Relaxed structures from a DFT study of Cr on Ga's site at the As core of the 90° Shockley partial in GaAs (F-43m)

They can include metastable forms and reference structures, such as a clean host or a free molecule. Learned potentials proposed many of the starting structures, and made any amorphous part.

The defect in the dipole's cell (As288CrGa287, charge -1, net moment 4 μB), relaxed in r2SCAN:
576
Lattice="19.6274 -19.6999 0.0151 21.968 19.6999 -0.0305 0 0 16.0337" pbc="T T T"
As 20.422 -16.827 0.011
Ga 22.713 -15.995 0.011
As 15.657 -13.553 0.008
As 22.618 -13.537 0.007
Ga 17.98 -12.723 0.01
As 17.962 -10.259 0.007
As 10.978 -10.249 0.022
Ga 20.283 -9.438 0.005
As 20.328 -6.978 0.005
As 27.217 -6.974 -0.002
Ga 22.647 -6.15 0
Ga 29.522 -6.17 0.016
Ga 8.596 -6.111 0.018
Ga 15.705 -6.141 0
As 36.25 -3.834 0.01
As 8.505 -3.655 0.018
As 22.78 -3.69 -0.003
As 29.611 -3.71 0.01
Ga 3.81 -2.862 0.016
Ga 18.196 -2.87 -0.001
As 18.539 -0.426 -0.001
Ga 1.102 0.414 0.023
As 35.388 2.778 -0.015
As 21.14 2.867 -0.006
As 14.356 2.999 -0.01
Ga 16.638 3.747 -0.002
Ga 23.469 3.707 -0.009
Ga 37.704 3.68 -0.02
As 30.579 6.15 0.042
As 16.708 6.182 0.004
As 23.58 6.163 -0.004
Ga 19.003 6.984 -0.003
Ga 25.91 6.981 0
Ga 32.926 6.958 -0.001
As 12.131 9.412 -0.015
As 19.025 9.428 0.003
As 25.945 9.442 -0.002
Ga 14.427 10.206 0.024
Ga 21.32 10.261 -0.006
Ga 28.269 10.273 0.011
As 21.282 12.715 -0.008
As 28.245 12.736 -0.005
Ga 16.698 13.438 0.001
Ga 23.583 13.545 -0.011
As 23.475 15.999 -0.02
Ga 18.856 16.792 -0.015
As 3.446 -0.412 0.079
Ga 7.907 0.401 0.058
Ga 30.554 3.673 0.066
As 14.404 12.643 0.065
Ga 31.923 -2.924 0.23
Ga 13.887 0.616 0.268
As 32.541 -0.547 0.776
Ga 11.643 0.609 1.302
As 34.793 -0.653 1.808
Ga 12.181 -6.048 1.943
As 12.244 -3.566 1.852
As 28.823 -0.463 1.942
Ga 24.342 0.426 1.924
As 10.965 2.93 1.894
Ga 8.699 7.015 1.944
As 16.959 -16.825 2.005
Ga 19.266 -15.991 2.013
As 19.159 -13.537 2.011
As 26.041 -13.503 1.988
Ga 14.457 -12.754 2.014
Ga 21.466 -12.717 2.009
As 14.462 -10.268 2.008
As 21.437 -10.261 2.006
As 28.305 -10.253 1.987
Ga 30.615 -9.501 1.999
Ga 9.816 -9.384 2.03
Ga 16.797 -9.437 2.014
Ga 23.74 -9.431 2.005
As 30.611 -7.074 2.005
As 16.843 -6.968 2.018
As 23.775 -6.978 2.003
As 9.83 -6.891 2.017
Ga 19.18 -6.154 2.01
Ga 26.081 -6.166 1.997
As 5.025 -3.663 2.028
As 19.314 -3.694 2.014
As 26.183 -3.71 1.992
Ga 35.131 -3.068 2.033
Ga 21.654 -2.859 1.997
Ga 28.49 -2.916 2.001
Ga 14.688 -2.809 1.978
As 21.983 -0.411 1.98
Ga 17.502 0.408 2.029
Ga 39.268 0.422 1.972
As 4.232 2.874 1.999
As 17.713 2.865 2.002
As 24.629 2.876 1.987
Ga 34.123 3.547 2
Ga 20.017 3.693 2.001
Ga 26.999 3.675 1.997
Ga 6.486 3.756 1.961
Ga 13.208 3.818 1.968
As 20.127 6.148 2.002
As 27.082 6.147 2.001
As 34.091 6.061 1.992
As 13.266 6.237 2
Ga 15.571 6.981 2.009
Ga 22.433 6.985 2.001
Ga 29.425 6.971 2.048
As 15.58 9.416 2.024
As 22.472 9.443 2.001
As 29.455 9.454 2.02
Ga 17.874 10.226 2.012
Ga 24.785 10.275 2.001
As 17.84 12.667 2.016
As 24.761 12.736 1.996
Ga 20.119 13.519 1.999
Ga 27.078 13.578 2.002
As 20.012 15.971 1.99
Ga 22.287 16.816 1.984
As 21.958 19.272 1.988
Ga 32.897 -6.296 2.113
Ga 7.347 -2.787 2.064
As 15.212 -0.4 2.058
Ga 4.646 0.426 2.066
As 31.678 2.781 2.116
As 32.867 -3.87 2.24
As 7.03 -0.334 2.203
Ga 31.085 0.373 2.471
As 11.756 -0.36 3.633
Ga 11.194 -2.748 3.913
As 38.098 -0.435 3.932
Ga 27.661 0.409 3.889
Ga 35.721 0.403 3.898
Ga 9.853 3.803 3.923
As 9.842 6.235 3.94
As 20.427 -16.824 4.017
Ga 22.72 -15.995 4.021
As 15.668 -13.548 4.014
As 22.611 -13.544 4.014
Ga 17.99 -12.722 4.014
Ga 24.903 -12.72 4.007
As 10.98 -10.262 4.026
As 17.968 -10.262 4.013
As 24.864 -10.273 4.007
Ga 27.159 -9.473 3.996
Ga 13.303 -9.389 4.004
Ga 20.288 -9.442 4.01
As 20.331 -6.984 4.009
As 27.162 -7.04 4.003
As 13.325 -6.899 3.983
Ga 29.472 -6.324 4.008
Ga 22.645 -6.153 4.005
Ga 15.683 -6.111 4.02
Ga 8.675 -5.995 4.028
As 29.468 -3.91 3.996
As 22.77 -3.698 3.999
As 15.783 -3.644 4.029
As 8.702 -3.488 4.032
Ga 3.785 -2.872 4.021
Ga 18.167 -2.852 4.015
Ga 25.086 -2.872 3.992
As 3.442 -0.418 4.019
As 25.358 -0.419 3.967
Ga 1.123 0.421 3.998
Ga 14.055 0.395 4.046
Ga 20.875 0.416 4.016
As 28.146 2.836 4.02
As 35.405 2.847 3.992
As 14.281 2.868 3.956
As 21.15 2.868 4.001
As 7.568 3 3.99
Ga 16.576 3.679 4
Ga 23.48 3.703 3.994
Ga 37.739 3.691 3.978
As 16.678 6.134 4.01
As 23.592 6.165 3.999
Ga 32.937 6.941 4.004
Ga 12.133 7.018 4.002
Ga 18.979 6.951 4.006
Ga 25.921 6.994 4
As 12.127 9.445 4.008
As 19.014 9.401 4.01
As 25.967 9.464 4.001
Ga 14.439 10.191 4.037
Ga 21.308 10.247 4.005
Ga 28.296 10.318 4.013
As 21.275 12.702 4.002
As 28.305 12.8 4.002
Ga 16.697 13.462 4.029
Ga 23.573 13.534 3.998
As 23.46 15.988 3.99
Ga 18.862 16.812 3.989
As 36.257 -3.793 4.052
As 18.526 -0.409 4.072
Ga 30.57 3.617 4.119
As 30.589 6.107 4.071
As 14.426 12.618 4.078
Ga 31.681 -3.039 4.24
Ga 8.069 0.611 4.288
As 31.15 -0.639 4.787
Ga 10.307 0.601 5.326
As 28.843 -0.617 5.766
As 34.789 -0.485 5.937
Ga 39.258 0.416 5.94
As 10.936 2.925 5.905
As 16.95 -16.829 6.02
Ga 19.261 -15.999 6.023
As 19.153 -13.543 6.023
As 26.038 -13.502 6.025
Ga 14.502 -12.707 6.019
Ga 21.462 -12.724 6.021
As 21.429 -10.268 6.018
As 28.307 -10.258 6.001
As 14.482 -10.237 6.006
Ga 30.609 -9.481 6.029
Ga 9.817 -9.392 6.03
Ga 16.814 -9.426 6.015
Ga 23.731 -9.443 6.01
As 30.606 -7.052 6.036
As 16.856 -6.966 6.01
As 23.757 -6.994 6.012
As 9.829 -6.899 6.029
Ga 19.19 -6.154 6.012
Ga 26.063 -6.2 6.009
Ga 12.177 -6.051 6.008
As 26.132 -3.755 6.008
As 5.001 -3.69 6.016
As 19.322 -3.699 6.007
As 12.232 -3.564 6.005
Ga 28.431 -3.023 5.983
Ga 35.086 -2.95 6.023
Ga 21.659 -2.866 6.006
Ga 7.308 -2.806 6.015
As 21.988 -0.419 6.012
Ga 24.305 0.439 5.988
As 4.225 2.88 6.015
As 17.691 2.861 6.01
As 24.616 2.885 6.004
Ga 13.227 3.713 5.97
Ga 20.009 3.679 6.002
Ga 26.973 3.703 5.995
Ga 34.231 3.683 6.037
Ga 6.491 3.758 6.019
As 20.121 6.137 6.008
As 34.148 6.149 6.011
As 13.253 6.162 5.99
As 27.073 6.166 6.009
Ga 8.704 7.004 5.963
Ga 15.552 6.954 6.017
Ga 22.43 6.974 6.003
Ga 29.417 6.983 6.044
As 15.574 9.394 6.038
As 22.469 9.432 6.006
As 29.453 9.461 6.02
Ga 17.871 10.208 6.015
Ga 24.781 10.261 6.004
As 17.848 12.651 6.017
As 24.752 12.72 6
Ga 20.121 13.524 6.005
Ga 27.065 13.558 5.998
As 20.016 15.981 5.996
Ga 22.294 16.825 5.995
As 21.982 19.285 5.974
Ga 32.904 -6.293 6.091
Ga 14.645 -2.782 6.056
As 6.749 -0.396 6.095
Ga 4.467 0.417 6.057
Ga 17.328 0.415 6.071
As 31.902 2.825 6.145
As 32.873 -3.861 6.171
As 14.934 -0.333 6.197
Ga 32.558 0.439 6.459
As 10.198 -0.385 7.636
Ga 10.818 -2.772 7.913
As 25.495 -0.417 7.933
Ga 27.88 0.425 7.886
Ga 35.925 0.381 7.903
Ga 9.868 3.772 7.926
As 20.42 -16.825 8.032
Ga 22.712 -15.996 8.03
As 15.671 -13.537 8.03
As 22.616 -13.538 8.026
Ga 17.992 -12.714 8.03
Ga 24.899 -12.678 8.017
As 10.979 -10.253 8.039
As 17.966 -10.253 8.026
As 24.876 -10.234 8.016
Ga 13.312 -9.418 8.016
Ga 20.286 -9.436 8.023
Ga 27.181 -9.434 8.005
As 20.326 -6.977 8.023
As 27.205 -6.987 8.015
As 13.356 -6.943 7.991
Ga 22.644 -6.152 8.019
Ga 29.51 -6.196 8.034
Ga 8.597 -6.111 8.034
Ga 15.706 -6.141 8.018
As 36.236 -3.804 8.007
As 8.506 -3.655 8.034
As 15.836 -3.685 8.012
As 22.769 -3.693 8.017
As 29.567 -3.74 8.027
Ga 3.812 -2.86 8.034
Ga 18.197 -2.871 8.017
Ga 25.09 -2.86 8.008
As 18.539 -0.427 8.017
As 38.226 -0.442 7.972
Ga 1.105 0.416 8.046
Ga 20.861 0.417 8.001
As 35.433 2.819 8.027
As 7.624 2.882 8
As 21.138 2.866 8.01
As 28.176 2.865 7.976
As 14.355 2.999 8.007
Ga 16.638 3.746 8.016
Ga 23.466 3.706 8.005
Ga 37.744 3.702 8.011
As 30.592 6.118 8.04
As 9.836 6.207 7.962
As 16.708 6.181 8.022
As 23.578 6.162 8.011
Ga 12.135 6.981 7.992
Ga 19.004 6.979 8.014
Ga 25.906 6.982 8.013
Ga 32.935 6.954 8.019
As 12.131 9.412 8.004
As 19.027 9.423 8.019
As 25.945 9.444 8.012
Ga 14.43 10.201 8.042
Ga 21.321 10.26 8.011
Ga 28.268 10.276 8.022
As 21.285 12.715 8.009
As 28.245 12.738 8.009
Ga 16.692 13.455 8.009
Ga 23.585 13.545 8.006
As 23.479 15.999 7.999
Ga 18.854 16.794 8
As 3.448 -0.411 8.099
Ga 7.908 0.401 8.075
Ga 30.583 3.63 8.094
As 14.407 12.638 8.084
Ga 31.881 -3.018 8.231
Ga 13.888 0.615 8.286
As 32.436 -0.628 8.727
Ga 11.643 0.608 9.319
As 34.718 -0.625 9.779
As 12.244 -3.566 9.869
As 28.78 -0.462 9.94
As 10.965 2.93 9.911
As 16.963 -16.824 10.039
Ga 19.269 -15.99 10.039
As 19.159 -13.537 10.032
As 26.041 -13.503 10.006
Ga 14.458 -12.753 10.036
Ga 21.466 -12.717 10.028
As 14.462 -10.267 10.028
As 21.437 -10.261 10.025
As 28.305 -10.254 10.005
Ga 30.614 -9.503 10.018
Ga 9.816 -9.384 10.046
Ga 16.797 -9.437 10.033
Ga 23.739 -9.431 10.024
As 30.609 -7.076 10.025
As 16.842 -6.968 10.037
As 23.773 -6.979 10.022
As 9.83 -6.892 10.033
Ga 19.18 -6.154 10.03
Ga 26.079 -6.167 10.017
Ga 12.181 -6.048 9.96
As 5.027 -3.663 10.045
As 19.313 -3.694 10.034
As 26.178 -3.711 10.012
Ga 35.112 -3.045 10.024
Ga 21.652 -2.859 10.02
Ga 28.484 -2.919 10.029
Ga 14.688 -2.809 9.996
As 21.98 -0.412 10.003
Ga 17.504 0.407 10.048
Ga 24.337 0.427 9.954
Ga 39.262 0.423 9.999
As 4.232 2.874 10.018
As 17.714 2.865 10.02
As 24.628 2.876 9.998
Ga 34.132 3.55 10.037
Ga 20.017 3.692 10.019
Ga 26.996 3.679 10.004
Ga 6.487 3.756 9.979
Ga 13.208 3.818 9.985
As 20.127 6.146 10.019
As 34.091 6.062 10.017
As 13.266 6.237 10.018
As 27.08 6.15 10.009
Ga 8.699 7.014 9.962
Ga 15.571 6.981 10.027
Ga 22.434 6.984 10.017
Ga 29.424 6.971 10.043
As 15.579 9.416 10.044
As 22.473 9.442 10.017
As 29.455 9.453 10.022
Ga 17.874 10.225 10.021
Ga 24.786 10.274 10.017
As 17.84 12.667 10.018
As 24.762 12.735 10.013
Ga 20.119 13.519 10.014
Ga 27.079 13.577 10.018
As 20.012 15.971 10.002
Ga 22.287 16.816 9.999
As 21.954 19.272 10.006
Ga 32.897 -6.305 10.132
Ga 7.348 -2.787 10.081
As 15.213 -0.4 10.077
Ga 4.648 0.426 10.085
As 31.677 2.792 10.149
As 7.032 -0.334 10.22
As 32.863 -3.878 10.252
Ga 31.024 0.405 10.424
As 11.755 -0.359 11.65
Ga 11.194 -2.748 11.93
As 38.069 -0.443 11.939
Ga 27.683 0.415 11.924
Ga 9.854 3.803 11.941
As 20.431 -16.825 12.038
Ga 22.723 -15.994 12.04
As 15.656 -13.562 12.036
As 22.613 -13.542 12.032
Ga 17.98 -12.73 12.034
Ga 24.905 -12.717 12.025
As 10.978 -10.26 12.043
As 17.964 -10.268 12.031
As 24.867 -10.269 12.025
Ga 27.163 -9.466 12.014
Ga 13.301 -9.39 12.024
Ga 20.285 -9.445 12.029
As 20.331 -6.986 12.028
As 27.17 -7.03 12.021
As 13.325 -6.899 12.001
Ga 29.48 -6.306 12.028
Ga 22.646 -6.152 12.025
Ga 15.682 -6.111 12.038
Ga 8.675 -5.996 12.044
As 29.497 -3.888 12.016
As 36.257 -3.809 12.032
As 22.775 -3.697 12.02
As 15.783 -3.644 12.047
As 8.702 -3.488 12.049
Ga 3.785 -2.873 12.037
Ga 18.166 -2.852 12.035
Ga 25.094 -2.868 12.017
As 3.442 -0.419 12.035
As 25.375 -0.416 11.991
Ga 1.123 0.42 12.015
Ga 20.878 0.417 12.04
Ga 35.659 0.356 11.968
As 35.371 2.813 12.037
As 14.281 2.869 11.973
As 21.152 2.868 12.019
As 28.13 2.851 12.025
As 7.569 3 12.007
Ga 16.577 3.68 12.018
Ga 23.482 3.703 12.01
Ga 37.71 3.673 12.007
As 16.679 6.134 12.028
As 9.842 6.235 11.958
As 23.594 6.165 12.015
Ga 32.927 6.943 12.027
Ga 12.133 7.018 12.019
Ga 18.98 6.954 12.022
Ga 25.924 6.993 12.015
As 12.126 9.445 12.026
As 19.012 9.404 12.023
As 25.968 9.464 12.016
Ga 21.308 10.247 12.021
Ga 28.298 10.314 12.024
As 21.274 12.701 12.018
As 28.306 12.796 12.016
Ga 16.697 13.454 12.027
Ga 23.573 13.533 12.014
As 23.458 15.987 12.006
Ga 18.856 16.81 11.999
As 18.528 -0.409 12.092
Ga 14.055 0.395 12.063
Ga 30.534 3.666 12.144
As 30.572 6.139 12.067
Ga 14.436 10.197 12.057
As 14.421 12.624 12.102
Ga 31.709 -2.986 12.248
Ga 8.07 0.611 12.306
As 31.29 -0.559 12.696
Ga 10.308 0.601 13.343
As 28.961 -0.579 13.756
Ga 39.245 0.405 13.949
As 10.937 2.925 13.922
As 16.942 -16.838 14.036
Ga 19.253 -16.003 14.039
As 19.151 -13.546 14.04
As 26.04 -13.501 14.042
Ga 14.473 -12.73 14.037
Ga 21.46 -12.724 14.038
As 14.472 -10.252 14.023
As 21.431 -10.266 14.035
As 28.307 -10.255 14.018
Ga 30.608 -9.476 14.046
Ga 9.816 -9.389 14.047
Ga 16.805 -9.436 14.032
Ga 23.735 -9.436 14.027
As 16.853 -6.972 14.027
As 23.769 -6.984 14.029
As 9.829 -6.897 14.046
Ga 19.188 -6.157 14.03
Ga 26.077 -6.181 14.027
Ga 12.177 -6.05 14.025
As 5 -3.694 14.033
As 19.323 -3.701 14.025
As 26.17 -3.733 14.025
As 12.231 -3.563 14.022
Ga 28.477 -2.977 14
Ga 35.133 -3.014 14.036
Ga 21.661 -2.866 14.025
Ga 7.307 -2.807 14.032
As 34.74 -0.62 13.973
As 21.999 -0.419 14.033
Ga 24.322 0.436 14.014
As 4.228 2.879 14.032
As 17.693 2.862 14.027
As 24.614 2.884 14.022
Ga 13.228 3.713 13.987
Ga 20.011 3.682 14.02
Ga 26.968 3.705 14.013
Ga 6.493 3.758 14.036
As 20.122 6.141 14.025
As 34.117 6.114 14.029
As 13.253 6.162 14.007
As 27.072 6.168 14.027
Ga 8.704 7.006 13.979
Ga 15.552 6.956 14.033
Ga 22.433 6.974 14.02
As 22.469 9.432 14.023
As 29.45 9.468 14.037
Ga 17.87 10.211 14.028
Ga 24.783 10.26 14.021
As 17.843 12.652 14.028
As 24.751 12.719 14.017
Ga 20.117 13.522 14.02
Ga 27.066 13.553 14.014
As 20.01 15.978 14.009
Ga 22.288 16.824 14.009
As 21.975 19.283 13.984
As 30.605 -7.047 14.054
Ga 32.894 -6.266 14.113
Ga 14.644 -2.782 14.073
As 6.749 -0.398 14.111
Ga 4.468 0.416 14.073
Ga 17.327 0.416 14.088
As 31.73 2.814 14.138
Ga 34.103 3.623 14.052
Ga 29.414 6.992 14.061
As 15.573 9.397 14.055
As 32.878 -3.837 14.194
As 14.933 -0.332 14.214
Cr 32.576 0.493 14.497
As 10.197 -0.386 15.653
Ga 10.817 -2.772 15.93
Ga 35.901 0.328 15.893
Ga 27.948 0.429 15.895
Ga 9.868 3.772 15.942
Ga 24.901 -12.674 16.033
As 24.881 -10.229 16.033
Ga 13.311 -9.418 16.031
Ga 27.186 -9.424 16.021
As 13.356 -6.943 16.007
As 15.836 -3.685 16.028
Ga 25.104 -2.853 16.019
As 25.537 -0.413 15.951
As 38.225 -0.448 15.985
Ga 20.862 0.418 16.014
As 7.625 2.882 16.016
As 28.166 2.876 16.001
As 9.836 6.207 15.978
Ga 12.135 6.981 16.008
